Relaxed crystal structures

Ta3Al (Pm-3n), relaxed in revTPSS:
{"group": "Pm-3n", "cell": {"a": 5.149}, "sites": [["Ta", "6c", 0.25, 0, 0.5], ["Al", "2a", 0, 0, 0]]}

Ta3Al (Cmcm), relaxed in revTPSS:
{"group": "Cmcm", "cell": {"a": 6.168, "b": 9.497, "c": 4.652}, "sites": [["Ta", "4c", 0, 0.1337, 0.25], ["Ta", "8g", 0.2387, 0.393, 0.25], ["Al", "4c", 0, 0.6574, 0.25]]}
